Relaxed structures from a DFT study of these cases:
- MoO2Cl2 adsorbed on a full inhibitor layer of (dimethylamino)trimethylsilane (bound by SiMe3(NMe2) + H* → SiC3H9* + C2H7N; 2.5 per nm²) on α-cristobalite SiO2(101) with 4.9 single silanols per nm²
- the reaction O-H* + MoO2Cl2 → O-MoO2Cl* + HCl at a full inhibitor layer of (dimethylamino)trimethylsilane (bound by SiMe3(NMe2) + H* → SiC3H9* + C2H7N; 2.5 per nm²) on α-cristobalite SiO2(101) with 4.9 single silanols per nm²
- the reaction O-[C3H9Si]* + MoO2Cl2 → O-MoOCl2(O[C3H9Si])* at a full inhibitor layer of (dimethylamino)trimethylsilane (bound by SiMe3(NMe2) + H* → SiC3H9* + C2H7N; 2.5 per nm²) on α-cristobalite SiO2(101) with 4.9 single silanols per nm²
- MoO2Cl2 adsorbed on a full inhibitor layer of (dimethylamino)trimethylsilane (bound by SiMe3(NMe2) + H* → SiC3H9* + C2H7N; 2.5 per nm²), less one molecule per cell, on α-cristobalite SiO2(101) with 4.9 single silanols per nm²
- the reaction O-H* + MoO2Cl2 → O-MoO2Cl* + HCl at a full inhibitor layer of (dimethylamino)trimethylsilane (bound by SiMe3(NMe2) + H* → SiC3H9* + C2H7N; 2.5 per nm²), less one molecule per cell, on α-cristobalite SiO2(101) with 4.9 single silanols per nm²
- the reaction O-[C3H9Si]* + MoO2Cl2 → O-MoOCl2(O[C3H9Si])* at a full inhibitor layer of (dimethylamino)trimethylsilane (bound by SiMe3(NMe2) + H* → SiC3H9* + C2H7N; 2.5 per nm²), less one molecule per cell, on α-cristobalite SiO2(101) with 4.9 single silanols per nm²

They can include metastable forms and reference structures, such as a clean host or a free molecule. Learned potentials proposed many of the starting structures, and made any amorphous part.

A slab (C12Cl2H48MoO66Si36), relaxed in r2SCAN+rVV10 with the first 40 atoms held:
165
Lattice="12.8567 0 0 -2.0524 12.6918 0 0 0 27.5" pbc="T T F"
H 7.08 2.814 6
H 3.353 5.987 6
H -0.375 9.16 6
H 8.755 12.333 6
H 1.73 0.184 6.474
H 10.859 3.357 6.474
H 7.132 6.53 6.474
H 3.405 9.703 6.474
O 5.86 1.102 7.332
O 2.133 4.275 7.332
O 11.262 7.448 7.332
O 7.535 10.621 7.332
Si 6.589 2.542 7.355
Si 2.862 5.715 7.355
Si -0.866 8.888 7.355
Si 8.264 12.061 7.355
Si 2.254 0.295 7.843
O 9.267 0.518 7.773
Si 11.383 3.467 7.843
O 5.539 3.691 7.773
Si 7.656 6.64 7.843
O 1.812 6.864 7.773
Si 3.929 9.813 7.843
O 10.941 10.037 7.773
O 0 2.816 7.898
O 9.129 5.989 7.898
O 5.402 9.162 7.898
O 1.675 12.335 7.898
Si 5.232 0.017 8.345
O 2.383 1.84 8.29
Si 1.505 3.19 8.345
O 11.512 5.013 8.29
Si 10.634 6.363 8.345
O 7.785 8.186 8.29
Si 6.907 9.536 8.345
O 4.058 11.358 8.29
O 7.806 2.577 8.414
O 4.078 5.75 8.414
O 0.351 8.923 8.414
O 9.481 12.096 8.414
Si 9.102 1.719 8.839
Si 1.647 8.065 8.85
Si 10.777 11.241 8.838
O 10.408 2.67 8.866
Si 5.378 4.893 8.851
O 6.682 5.845 8.864
O 2.953 9.017 8.865
O -0.773 12.192 8.866
O 5.233 0.632 9.846
O 1.561 3.8 9.84
O 10.651 6.992 9.834
O 7.006 10.145 9.841
O 8.864 1.108 10.307
O 1.425 7.488 10.341
O 10.549 10.653 10.317
O 5.193 4.32 10.351
O 5.611 8.411 11.187
Si 4.689 0.313 11.332
O 0.19 2.081 11.258
Si 0.958 3.498 11.305
O 9.341 5.25 11.28
Si 10.077 6.689 11.311
Si 6.391 9.825 11.297
O 1.87 11.582 11.299
O -0.069 4.673 11.694
O 5.35 11.003 11.658
O 10.939 0.579 11.85
Si 9.471 1.253 11.794
O 3.657 1.466 11.812
Si 2.007 7.616 11.845
O 9.057 7.854 11.756
Si -1.721 10.813 11.807
Si 5.761 4.491 11.858
O 3.486 6.98 11.913
O -0.261 10.134 11.893
O 7.226 3.838 12
O 9.622 2.804 12.212
Si 12.433 1.009 12.3
Si 8.766 4.17 12.347
O 5.859 6.039 12.304
Si 4.998 7.409 12.3
O 2.118 9.158 12.315
Si 1.245 10.512 12.347
O -1.558 12.362 12.252
O 5.902 0.329 12.394
O 2.142 3.488 12.41
O 11.285 6.698 12.383
O 7.516 9.796 12.465
O 8.478 0.479 12.799
Si 3.482 2.702 12.83
O 4.751 3.691 12.842
Si -0.271 5.838 12.797
O 1.033 6.793 12.838
O 10.12 10.077 12.812
Si 5.165 12.162 12.77
Si 8.888 9.026 12.865
O 5.07 8.181 13.711
O 12.441 1.644 13.778
O 8.85 4.744 13.86
O 1.313 11.086 13.864
H 0.738 11.822 14.089
H 9.723 4.902 14.234
H -0.979 8.255 14.198
O 4.976 11.502 14.238
O -0.628 5.233 14.259
H 5.148 10.555 14.283
O 3.33 2.12 14.364
O 8.847 8.453 14.365
H 8.267 12.13 14.632
H 0.052 4.713 14.705
H -1.767 11.575 15.011
H 9.626 1.001 15.055
H 5.184 5.361 15.079
H 6.732 6.2 15.134
H 2.503 7.234 15.051
C -1.204 8.619 15.199
H -0.931 9.674 15.231
C 10.405 0.284 15.319
Si 12.09 1.063 15.298
Si 4.9 7.806 15.33
H 1.508 0.111 15.391
Cl 2.339 4.562 15.488
C 5.732 6.165 15.576
H 2.723 8.907 15.555
C -1.543 12.439 15.64
C 3.082 7.885 15.706
Si 9.875 8.31 15.677
H 6.768 9.352 15.835
H 10.418 5.907 15.888
H -0.547 8.089 15.895
H 2.881 11.33 15.87
H 7.661 0.064 16.241
Mo 3.473 2.595 16.181
H 11.272 3.187 16.203
H 8.714 6.186 16.312
C 5.798 9.131 16.287
H 8.13 12.612 16.326
O 4.992 1.618 16.445
H 0.166 3.083 16.437
C 9.724 6.592 16.381
H 5.233 10.061 16.362
C 12.094 2.513 16.459
H 9.198 10.54 16.532
H 5.825 5.904 16.631
H 2.863 7.593 16.736
H -1.526 12.108 16.68
C 2.659 11.539 16.917
O 2.289 1.724 16.956
C 9.359 9.553 16.968
H 1.575 11.627 17.025
C 7.404 0.347 17.262
H 5.981 8.782 17.307
H 10.008 6.615 17.438
Si 5.571 0.388 17.48
H 7.85 1.32 17.481
H 11.939 2.178 17.488
H 8.445 9.261 17.487
H 2.981 10.682 17.515
H 10.153 9.645 17.715
Cl 4.18 3.982 17.911
H 5.801 12.303 17.935
C 5.081 0.844 19.214
H 4.001 0.974 19.309
H 5.563 1.762 19.551
H 5.382 0.036 19.887

A slab (C9Cl2H40MoO66Si35), relaxed in r2SCAN+rVV10 with the first 40 atoms held:
153
Lattice="12.8567 0 0 -2.0524 12.6918 0 0 0 25" pbc="T T F"
H 7.08 2.814 6
H 3.353 5.987 6
H -0.375 9.16 6
H 8.755 12.333 6
H 1.73 0.184 6.474
H 10.859 3.357 6.474
H 7.132 6.53 6.474
H 3.405 9.703 6.474
O 5.86 1.102 7.332
O 2.133 4.275 7.332
O 11.262 7.448 7.332
O 7.535 10.621 7.332
Si 6.589 2.542 7.355
Si 2.862 5.715 7.355
Si -0.866 8.888 7.355
Si 8.264 12.061 7.355
Si 2.254 0.295 7.843
O 9.267 0.518 7.774
Si 11.383 3.467 7.843
O 5.539 3.691 7.774
Si 7.656 6.64 7.843
O 1.812 6.864 7.774
Si 3.929 9.813 7.843
O 10.941 10.037 7.774
O 0 2.816 7.898
O 9.129 5.989 7.898
O 5.402 9.162 7.898
O 1.675 12.335 7.898
Si 5.232 0.017 8.345
O 2.383 1.84 8.29
Si 1.505 3.19 8.345
O 11.512 5.013 8.29
Si 10.634 6.363 8.345
O 7.785 8.186 8.29
Si 6.907 9.536 8.345
O 4.058 11.358 8.29
O 7.806 2.577 8.414
O 4.078 5.75 8.414
O 0.351 8.923 8.414
O 9.481 12.096 8.414
Si 9.101 1.718 8.845
Si 5.376 4.893 8.845
Si 1.65 8.069 8.843
Si 10.775 11.238 8.849
O 10.408 2.67 8.865
O 6.683 5.843 8.864
O 2.955 9.019 8.865
O -0.774 12.189 8.864
O 5.272 0.634 9.836
O 10.662 6.978 9.84
O 6.98 10.173 9.824
O 1.548 3.764 9.865
O 8.869 1.127 10.325
O 5.156 4.316 10.331
O 1.445 7.49 10.334
O 10.546 10.657 10.335
O 5.673 8.42 11.237
Si 4.713 0.334 11.318
O 0.247 2.012 11.332
Si 1.003 3.434 11.349
O 9.398 5.209 11.308
Si 10.091 6.663 11.315
Si 6.405 9.859 11.296
O 1.897 11.601 11.299
O 3.681 1.504 11.733
O 5.34 11.004 11.685
Si 9.473 1.253 11.817
Si 5.765 4.471 11.82
O -0.058 4.592 11.767
Si 2.066 7.636 11.819
O 9.04 7.794 11.759
O -0.219 10.13 11.844
Si -1.704 10.755 11.83
O 10.941 0.584 11.857
O 7.227 3.79 11.871
O 3.54 6.999 11.883
O 9.61 2.796 12.278
Si 8.728 4.152 12.343
O 5.908 6.015 12.269
Si 5.054 7.386 12.315
O 2.147 9.169 12.312
Si 1.269 10.525 12.338
O -1.6 12.289 12.342
O 5.915 0.349 12.396
Si 12.432 0.959 12.363
O 11.322 6.693 12.38
O 7.593 9.887 12.391
O 2.164 3.46 12.478
Si -0.212 5.86 12.735
O 8.497 0.462 12.828
O 4.764 3.706 12.825
O 1.099 6.773 12.79
Si 8.869 9 12.836
O 10.203 9.914 12.821
Si 5.163 12.165 12.798
Si 3.531 2.662 12.856
O 12.405 1.601 13.84
O 8.616 4.748 13.837
O 5.103 8.085 13.763
O 1.307 11.086 13.856
H 1 11.981 14.032
O 3.462 2.014 14.324
H 9.354 5.102 14.347
O -0.467 5.29 14.287
O 8.568 8.453 14.324
H 5.053 10.577 14.343
O 4.964 11.533 14.273
H 8.23 12.042 14.404
H -0.048 4.451 14.517
H 6.583 1.617 14.633
H 9.121 7.75 14.687
H 6.385 3.328 15.005
H 9.762 11.37 14.983
H 9.566 2.3 15.051
H 5.442 5.271 15.079
H 2.716 6.578 15.072
O -0.357 7.85 15.085
C 8.991 12.117 15.185
Si 11.747 1.141 15.309
H 6.917 6.189 15.348
C 6.184 2.321 15.365
Si 4.926 7.656 15.368
H 2.533 8.298 15.411
O 10.25 6.34 15.531
Si 4.39 1.978 15.72
C 10.411 2.363 15.741
H 10.775 3.393 15.73
C 5.875 6.089 15.658
C 3.106 7.405 15.672
H 2.699 12.228 15.792
H 6.593 9.349 16.025
Mo -1.027 6.674 16.072
H 8.508 11.849 16.129
H 1.034 0.44 16.289
H 6.756 2.181 16.288
C 4.251 0.267 16.432
H 3.557 4.222 16.383
C 5.603 9.058 16.385
H 4.958 9.94 16.393
C 0.288 1.2 16.53
H 0.784 2.172 16.506
H 1.167 12.637 16.583
H 10.029 2.166 16.747
H 5.852 5.797 16.711
H 2.908 7.172 16.722
C 3.692 3.259 16.881
Cl 0.277 5.042 17.055
H 2.727 2.953 17.287
H 4.746 0.24 17.407
H 5.71 8.734 17.424
H -0.055 1.024 17.551
H 4.369 3.42 17.724
Cl 11.466 7.797 17.993

A slab (C9Cl2H40MoO66Si35), relaxed in r2SCAN+rVV10 with the first 40 atoms held:
153
Lattice="12.8567 0 0 -2.0524 12.6918 0 0 0 25" pbc="T T F"
H 7.08 2.814 6
H 3.353 5.987 6
H -0.375 9.16 6
H 8.755 12.333 6
H 1.73 0.184 6.474
H 10.859 3.357 6.474
H 7.132 6.53 6.474
H 3.405 9.703 6.474
O 5.86 1.102 7.332
O 2.133 4.275 7.332
O 11.262 7.448 7.332
O 7.535 10.621 7.332
Si 6.589 2.542 7.355
Si 2.862 5.715 7.355
Si -0.866 8.888 7.355
Si 8.264 12.061 7.355
Si 2.254 0.295 7.843
O 9.267 0.518 7.774
Si 11.383 3.467 7.843
O 5.539 3.691 7.774
Si 7.656 6.64 7.843
O 1.812 6.864 7.774
Si 3.929 9.813 7.843
O 10.941 10.037 7.774
O 0 2.816 7.898
O 9.129 5.989 7.898
O 5.402 9.162 7.898
O 1.675 12.335 7.898
Si 5.232 0.017 8.345
O 2.383 1.84 8.29
Si 1.505 3.19 8.345
O 11.512 5.013 8.29
Si 10.634 6.363 8.345
O 7.785 8.186 8.29
Si 6.907 9.536 8.345
O 4.058 11.358 8.29
O 7.806 2.577 8.414
O 4.078 5.75 8.414
O 0.351 8.923 8.414
O 9.481 12.096 8.414
Si 9.101 1.718 8.846
Si 5.378 4.893 8.844
Si 1.651 8.067 8.836
O 10.407 2.672 8.866
O 6.683 5.846 8.865
O 2.954 9.02 8.865
Si 10.782 11.236 8.85
O -0.778 12.199 8.863
O 5.247 0.663 9.825
O 10.641 6.971 9.845
O 6.973 10.196 9.815
O 1.518 3.787 9.857
O 8.87 1.129 10.328
O 5.169 4.311 10.33
O 1.45 7.455 10.314
O 10.64 10.611 10.332
O 5.649 8.467 11.222
Si 4.648 0.404 11.298
Si 10.085 6.734 11.339
Si 6.368 9.911 11.28
O 1.827 11.675 11.28
O 0.148 2.149 11.387
Si 0.963 3.535 11.353
O 9.384 5.287 11.43
O 5.301 11.064 11.647
O 3.648 1.599 11.709
O 9.052 7.9 11.747
Si 9.46 1.269 11.826
Si 5.773 4.491 11.819
O -0.051 4.735 11.769
Si 2.098 7.666 11.779
Si -1.672 10.812 11.845
O 10.924 0.596 11.89
O 7.228 3.802 11.906
O 3.556 6.993 11.876
O 2.231 9.225 12.144
O -0.203 10.177 12.063
O 5.942 6.046 12.225
O -1.564 12.378 12.203
O 9.605 2.815 12.269
Si 5.068 7.404 12.293
O 5.853 0.409 12.376
Si 12.42 1 12.362
Si 8.724 4.166 12.402
O 11.33 6.82 12.385
O 7.545 9.964 12.386
Si 1.338 10.56 12.355
O 2.145 3.567 12.456
O 8.457 0.481 12.823
Si 3.492 2.745 12.845
O 4.752 3.765 12.835
Si -0.204 5.991 12.755
O 1.114 6.899 12.811
Si 8.845 9.104 12.82
O 10.149 10.06 12.828
Si 5.099 12.227 12.754
O 5.141 8.085 13.744
O 12.432 1.499 13.89
O 8.621 4.661 13.933
O 1.532 11.106 13.87
H 2.445 11.247 14.153
O 4.733 11.587 14.207
O 3.365 2.123 14.315
O -0.473 5.47 14.321
O 8.536 8.563 14.31
H 9.293 5.199 14.37
H 0.063 4.734 14.643
H 5.32 10.913 14.565
H 9.092 7.862 14.675
H 8.194 12.083 14.697
H 6.339 2.968 14.873
O -0.47 8.127 14.936
H 10.943 11.121 14.972
H 6.334 1.22 15.145
H 5.797 5.377 15.087
H 2.8 6.606 15.075
H -0.54 12.217 15.122
Si 12.209 0.738 15.36
H 9.721 0.94 15.361
O 10.188 6.527 15.42
Si 5.002 7.715 15.356
H 2.608 8.318 15.44
C 10.451 0.135 15.473
C 5.994 2.179 15.543
H 7.105 6.459 15.538
C -1.533 11.991 15.514
C 6.053 6.228 15.721
C 3.191 7.425 15.685
Si 4.15 2.182 15.783
H 6.575 9.534 15.92
H 3.733 4.616 16.031
Mo 11.721 7.013 15.994
H 1.753 12.455 16.223
C 5.62 9.184 16.323
H 4.903 10.01 16.349
H 8.228 12.346 16.441
H 6.491 2.325 16.507
H 0.683 2.491 16.465
H 11.813 2.87 16.534
C -0.311 2.064 16.619
H -1.421 11.697 16.561
C 3.59 3.733 16.655
H 3.003 7.176 16.733
C 3.631 0.693 16.768
H 5.95 5.913 16.762
H 2.532 3.679 16.921
H 2.572 0.73 17.026
Cl 0.246 5.595 17.153
H 5.8 8.897 17.362
H 12.502 1.685 17.643
H 4.153 3.888 17.579
H 4.2 0.649 17.701
Cl 11.179 8.294 17.767

A slab (C9H40O64Si35), relaxed in r2SCAN+rVV10 with the first 40 atoms held:
148
Lattice="12.8567 0 0 -2.0524 12.6918 0 0 0 25" pbc="T T F"
H 7.08 2.814 6
H 3.353 5.987 6
H -0.375 9.16 6
H 8.755 12.333 6
H 1.73 0.184 6.474
H 10.859 3.357 6.474
H 7.132 6.53 6.474
H 3.405 9.703 6.474
O 5.86 1.102 7.332
O 2.133 4.275 7.332
O 11.262 7.448 7.332
O 7.535 10.621 7.332
Si 6.589 2.542 7.355
Si 2.862 5.715 7.355
Si -0.866 8.888 7.355
Si 8.264 12.061 7.355
Si 2.254 0.295 7.843
O 9.267 0.518 7.774
Si 11.383 3.467 7.843
O 5.539 3.691 7.774
Si 7.656 6.64 7.843
O 1.812 6.864 7.774
Si 3.929 9.813 7.843
O 10.941 10.037 7.774
O 0 2.816 7.898
O 9.129 5.989 7.898
O 5.402 9.162 7.898
O 1.675 12.335 7.898
Si 5.232 0.017 8.345
O 2.383 1.84 8.29
Si 1.505 3.19 8.345
O 11.512 5.013 8.29
Si 10.634 6.363 8.345
O 7.785 8.186 8.29
Si 6.907 9.536 8.345
O 4.058 11.358 8.29
O 7.806 2.577 8.414
O 4.078 5.75 8.414
O 0.351 8.923 8.414
O 9.481 12.096 8.414
Si 9.1 1.718 8.843
Si 5.382 4.894 8.849
Si 1.647 8.064 8.846
Si 10.783 11.239 8.849
O 10.407 2.668 8.866
O 6.68 5.853 8.862
O 2.952 9.017 8.865
O -0.775 12.198 8.862
O 5.223 0.655 9.832
O 1.549 3.801 9.842
O 10.646 6.996 9.832
O 6.965 10.17 9.827
O 8.842 1.122 10.318
O 5.234 4.311 10.347
O 1.417 7.462 10.325
O 10.624 10.652 10.343
O 5.481 8.53 11.218
Si 4.606 0.43 11.306
O 0.085 2.175 11.281
Si 0.905 3.567 11.301
O 9.257 5.324 11.297
Si 10.018 6.752 11.295
Si 6.295 9.924 11.269
O 1.776 11.702 11.317
O -0.1 4.793 11.626
O 5.283 11.139 11.589
O 3.618 1.642 11.701
O 9.004 7.951 11.667
Si 9.409 1.299 11.819
Si 1.968 7.664 11.831
O 10.871 0.627 11.914
Si 5.725 4.559 11.87
Si -1.74 10.874 11.87
O 3.432 7.005 11.976
O -0.28 10.239 12.13
O 9.561 2.858 12.202
O 7.18 3.917 12.155
O 5.849 6.128 12.221
O 2.115 9.23 12.183
O -1.632 12.44 12.245
Si 12.369 1.081 12.326
Si 4.947 7.464 12.313
O 5.807 0.44 12.391
Si 8.743 4.24 12.394
O 11.203 6.782 12.401
O 7.435 9.918 12.419
Si 1.271 10.595 12.392
O 2.042 3.565 12.453
Si 5.061 12.256 12.737
O 8.401 0.537 12.831
Si 3.415 2.787 12.835
O 4.647 3.842 12.832
Si -0.331 5.925 12.756
O 0.948 6.911 12.84
Si 8.787 9.109 12.784
O 10.049 10.118 12.815
O 12.396 1.721 13.8
O 5.066 8.154 13.762
O 8.992 4.816 13.894
O 1.484 11.139 13.906
H 9.916 4.855 14.176
O -0.676 5.236 14.195
H 2.401 11.284 14.174
O 4.723 11.534 14.16
O 3.298 2.167 14.31
O 8.549 8.493 14.266
H 5.194 10.717 14.357
H -0.155 4.469 14.452
H 9.208 7.879 14.597
H 6.298 2.731 14.701
H 9.843 0.292 15.043
H 5.782 5.35 15.001
H 2.816 6.542 15.087
H 10.377 11.485 15.085
H 6.249 1.032 15.193
H 7.123 6.452 15.272
H -0.92 12.287 15.275
Si 12.12 1.224 15.364
H 9.77 2.019 15.38
Si 5 7.684 15.359
C 5.953 2.043 15.477
C 10.286 1.091 15.642
C 6.108 6.209 15.59
H 2.603 8.221 15.57
C -1.954 12.275 15.627
C 3.212 7.327 15.736
Si 4.115 2.16 15.76
H 0.983 2.845 16.021
H 6.592 9.466 15.988
H 3.925 4.612 16.064
H 1.518 12.465 16.15
H 6.486 2.292 16.398
C -0.002 2.579 16.412
H 12.226 3.474 16.411
C 5.622 9.126 16.361
H 4.926 9.969 16.369
H 6.14 5.897 16.637
C 3.508 0.695 16.731
H 10.069 0.876 16.692
C 3.715 3.735 16.676
H 10.909 11.999 16.685
H 3.066 7.008 16.771
H 2.467 0.821 17.036
H 2.67 3.784 16.985
H 5.764 8.824 17.402
H 0.126 2.276 17.454
H 4.107 0.568 17.637
H 4.329 3.811 17.577

A slab (C9H40O64Si35), relaxed in r2SCAN+rVV10 with the first 40 atoms held:
148
Lattice="12.8567 0 0 -2.0524 12.6918 0 0 0 25" pbc="T T F"
H 7.08 2.814 6
H 3.353 5.987 6
H -0.375 9.16 6
H 8.755 12.333 6
H 1.73 0.184 6.474
H 10.859 3.357 6.474
H 7.132 6.53 6.474
H 3.405 9.703 6.474
O 5.86 1.102 7.332
O 2.133 4.275 7.332
O 11.262 7.448 7.332
O 7.535 10.621 7.332
Si 6.589 2.542 7.355
Si 2.862 5.715 7.355
Si -0.866 8.888 7.355
Si 8.264 12.061 7.355
Si 2.254 0.295 7.843
O 9.267 0.518 7.774
Si 11.383 3.467 7.843
O 5.539 3.691 7.774
Si 7.656 6.64 7.843
O 1.812 6.864 7.774
Si 3.929 9.813 7.843
O 10.941 10.037 7.774
O 0 2.816 7.898
O 9.129 5.989 7.898
O 5.402 9.162 7.898
O 1.675 12.335 7.898
Si 5.232 0.017 8.345
O 2.383 1.84 8.29
Si 1.505 3.19 8.345
O 11.512 5.013 8.29
Si 10.634 6.363 8.345
O 7.785 8.186 8.29
Si 6.907 9.536 8.345
O 4.058 11.358 8.29
O 7.806 2.577 8.414
O 4.078 5.75 8.414
O 0.351 8.923 8.414
O 9.481 12.096 8.414
Si 9.101 1.72 8.843
Si 5.381 4.896 8.847
Si 10.775 11.239 8.847
O 10.411 2.668 8.867
O 6.683 5.85 8.864
Si 1.647 8.066 8.85
O 2.954 9.017 8.866
O -0.773 12.189 8.867
O 5.263 0.626 9.841
O 10.681 7.007 9.822
O 6.966 10.164 9.829
O 1.557 3.758 9.863
O 8.849 1.151 10.329
O 5.209 4.334 10.349
O 1.423 7.492 10.343
O 10.53 10.669 10.335
O 9.332 5.235 11.193
O 5.54 8.481 11.234
Si 4.675 0.36 11.318
O 0.193 2.055 11.339
Si 0.961 3.476 11.338
Si 10.056 6.682 11.267
Si 6.349 9.881 11.288
O 1.833 11.639 11.321
O 3.666 1.559 11.706
O -0.073 4.667 11.689
O 8.986 7.82 11.66
O 5.331 11.076 11.655
Si 9.436 1.297 11.824
Si 11.093 10.782 11.845
O 10.896 0.616 11.886
Si 5.737 4.542 11.863
Si 1.967 7.644 11.859
O -0.28 10.156 11.899
O 3.445 7.007 11.97
O 7.208 3.907 12.062
O 9.586 2.845 12.272
Si 8.761 4.233 12.334
O 5.843 6.096 12.29
Si 4.958 7.449 12.335
O 2.079 9.189 12.318
O -1.656 12.318 12.349
O 5.863 0.37 12.413
Si 12.391 0.997 12.372
O 11.233 6.694 12.375
O 7.519 9.859 12.403
Si 1.217 10.554 12.359
O 2.11 3.481 12.484
O 8.443 0.534 12.841
Si 3.49 2.703 12.841
O 4.704 3.771 12.829
Si -0.311 5.843 12.773
O 0.971 6.823 12.836
Si 8.821 8.975 12.789
O 10.111 9.948 12.815
Si 5.132 12.207 12.793
O 8.937 4.949 13.793
O 5.049 8.17 13.774
O 12.371 1.637 13.851
O 1.281 11.109 13.88
H 1.078 12.033 14.051
H 9.823 4.904 14.176
O -0.66 5.191 14.228
O 8.619 8.303 14.249
O 3.444 2.029 14.302
H 8.641 7.341 14.276
H 5.036 10.581 14.293
O 4.956 11.54 14.256
H -0.178 4.39 14.456
H 8.224 12.059 14.503
H 6.576 1.755 14.561
H 6.316 3.438 15.013
H 9.796 11.421 15.006
H 9.554 2.349 15.05
H 5.159 5.337 15.07
H 2.555 6.879 15.149
C 9.019 12.149 15.248
Si 11.735 1.192 15.33
C 6.161 2.407 15.33
H 6.716 6.113 15.346
Si 4.859 7.76 15.382
H 2.541 8.616 15.448
Si 4.382 1.992 15.689
C 5.667 6.109 15.653
C 3.032 7.679 15.722
H 2.8 12.256 15.734
C 10.379 2.39 15.765
H 10.744 3.42 15.808
H 6.694 9.289 15.998
H 6.747 2.25 16.241
H 8.59 11.869 16.213
H 1.11 0.694 16.255
C 4.311 0.264 16.373
H 3.448 4.176 16.424
C 5.69 9.088 16.383
H 5.13 10.026 16.4
C 0.28 1.343 16.541
H 1.24 12.585 16.507
H 0.656 2.369 16.563
H 5.625 5.812 16.703
H 9.97 2.15 16.75
H 2.832 7.494 16.781
C 3.653 3.212 16.897
H 2.722 2.841 17.326
H 4.792 0.249 17.355
H 5.792 8.756 17.419
H -0.026 1.077 17.555
H 4.35 3.391 17.72

A slab (C9Cl2H40MoO66Si35), relaxed in r2SCAN+rVV10 with the first 40 atoms held:
153
Lattice="12.8567 0 0 -2.0524 12.6918 0 0 0 25" pbc="T T F"
H 7.08 2.814 6
H 3.353 5.987 6
H -0.375 9.16 6
H 8.755 12.333 6
H 1.73 0.184 6.474
H 10.859 3.357 6.474
H 7.132 6.53 6.474
H 3.405 9.703 6.474
O 5.86 1.102 7.332
O 2.133 4.275 7.332
O 11.262 7.448 7.332
O 7.535 10.621 7.332
Si 6.589 2.542 7.355
Si 2.862 5.715 7.355
Si -0.866 8.888 7.355
Si 8.264 12.061 7.355
Si 2.254 0.295 7.843
O 9.267 0.518 7.774
Si 11.383 3.467 7.843
O 5.539 3.691 7.774
Si 7.656 6.64 7.843
O 1.812 6.864 7.774
Si 3.929 9.813 7.843
O 10.941 10.037 7.774
O 0 2.816 7.898
O 9.129 5.989 7.898
O 5.402 9.162 7.898
O 1.675 12.335 7.898
Si 5.232 0.017 8.345
O 2.383 1.84 8.29
Si 1.505 3.19 8.345
O 11.512 5.013 8.29
Si 10.634 6.363 8.345
O 7.785 8.186 8.29
Si 6.907 9.536 8.345
O 4.058 11.358 8.29
O 7.806 2.577 8.414
O 4.078 5.75 8.414
O 0.351 8.923 8.414
O 9.481 12.096 8.414
Si 9.103 1.719 8.844
Si 5.378 4.894 8.844
Si 1.65 8.066 8.847
Si 10.773 11.238 8.841
O 10.409 2.673 8.865
O 6.684 5.843 8.864
O 2.953 9.021 8.866
O -0.774 12.187 8.867
O 5.239 0.639 9.846
O 10.651 6.988 9.832
O 6.994 10.181 9.82
O 1.57 3.765 9.862
O 8.892 1.126 10.327
O 5.168 4.317 10.331
O 1.466 7.47 10.338
O 10.511 10.641 10.313
O 5.712 8.396 11.196
Si 4.732 0.32 11.348
O 0.311 2.001 11.337
O 9.454 5.2 11.348
Si 10.118 6.667 11.316
Si 6.43 9.84 11.289
O 1.925 11.584 11.314
Si 1.038 3.439 11.352
O -0.034 4.591 11.747
O -0.206 10.081 11.719
O 5.363 10.973 11.701
O 10.997 0.589 11.839
Si 9.52 1.24 11.811
O 7.265 3.784 11.841
Si 5.804 4.47 11.81
Si 2.088 7.611 11.826
O 9.049 7.771 11.783
Si -1.684 10.722 11.781
O 3.708 1.454 11.88
O 3.572 6.995 11.9
Si 12.496 0.93 12.346
O 9.625 2.776 12.298
O 5.945 6.011 12.265
O 11.38 6.733 12.335
Si 5.095 7.387 12.302
O 2.156 9.148 12.304
Si 1.252 10.484 12.293
O -1.545 12.253 12.291
O 5.965 0.327 12.391
Si 8.755 4.14 12.358
O 7.622 9.877 12.383
O 2.211 3.483 12.468
Si -0.194 5.844 12.731
O 8.57 0.409 12.815
O 4.82 3.699 12.822
O 1.125 6.756 12.815
Si 8.899 8.996 12.839
O 10.247 9.89 12.803
Si 5.21 12.148 12.799
Si 3.562 2.698 12.911
O 5.193 8.127 13.719
O 12.502 1.52 13.839
O 1.167 11.013 13.82
O 8.631 4.7 13.866
H 0.773 11.874 13.983
H 6.558 1.953 14.245
O -0.523 5.269 14.242
H 9.202 5.36 14.271
O 8.596 8.49 14.338
O 4.955 11.566 14.286
O 3.447 2.235 14.459
H 8.61 11.789 14.502
H 5.533 10.865 14.598
H 9.224 7.924 14.808
H 9.49 1.753 15.023
H 2.476 7.636 15.04
H 10.191 11.329 15.141
C 6.267 2.339 15.222
H 6.403 3.422 15.203
H 4.959 5.465 15.182
Si 11.856 1.099 15.316
H 10.483 3.169 15.301
H 2.181 3.857 15.305
Si 4.925 7.935 15.349
C 9.336 11.989 15.296
H 2.763 12.101 15.272
H 2.892 9.309 15.394
C 10.335 2.131 15.603
H 6.555 6.11 15.569
O 10.2 6.511 15.566
C 3.123 8.27 15.648
Si 4.536 1.855 15.7
Mo 11.817 6.038 15.841
C 5.486 6.214 15.778
H 6.896 9.395 15.762
Cl 2.07 5.021 15.861
H 6.962 1.928 15.96
C 4.434 0.04 16.072
O -0.191 7.453 16.124
H 8.865 11.707 16.242
H 1.245 0.891 16.306
C 5.953 9.191 16.275
H 1.369 12.406 16.324
H 5.414 10.125 16.454
C 0.334 1.435 16.567
H 0.581 2.498 16.614
H 10.045 2.126 16.657
H 2.849 8.116 16.695
H 5.321 5.982 16.833
H 3.004 12.543 16.952
H 4.216 3.836 17.194
C 4.057 2.76 17.254
H 6.212 8.792 17.26
H 0.033 1.123 17.57
H 3.023 2.581 17.553
Cl 11.814 4.753 17.696
H 4.698 2.377 18.054
